Relaxed structures from a DFT study of gaseous Si(SiH3)F2; name: difluoro(silyl)silicon

They can include metastable forms and fragments. An ion may have rearranged or come apart. Learned potentials proposed many of the starting structures.

The neutral form of Si(SiH3)F2 (2 F, 3 H and 2 Si atoms, doublet), relaxed in ωB97X-D3(BJ):
7
pbc="F F F"
Si -0.963 -0.932 0.473
Si 0.887 0.389 -0.154
H 1.787 -0.465 -0.963
H 1.572 0.808 1.091
H 0.465 1.578 -0.935
F -1.775 -1.348 -0.849
F -1.973 -0.03 1.337

The cation of Si(SiH3)F2 (2 F, 3 H and 2 Si atoms, charge +1, singlet), relaxed in ωB97X-D3(BJ):
7
pbc="F F F"
Si -1.117 -0.484 0.179
Si 1.048 0.442 -0.16
H 1.703 -0.634 -0.918
H 1.488 0.654 1.228
H 0.692 1.652 -0.921
F -1.776 -1.507 -0.778
F -2.038 -0.123 1.369

The anion of Si(SiH3)F2 (2 F, 3 H and 2 Si atoms, charge -1, singlet), relaxed in ωB97X-D3(BJ):
7
pbc="F F F"
Si -0.965 -1.183 0.628
Si 0.789 0.344 -0.136
H 1.822 -0.337 -0.999
H 1.62 0.901 0.993
H 0.422 1.57 -0.936
F -1.745 -1.299 -0.858
F -1.943 0.004 1.309
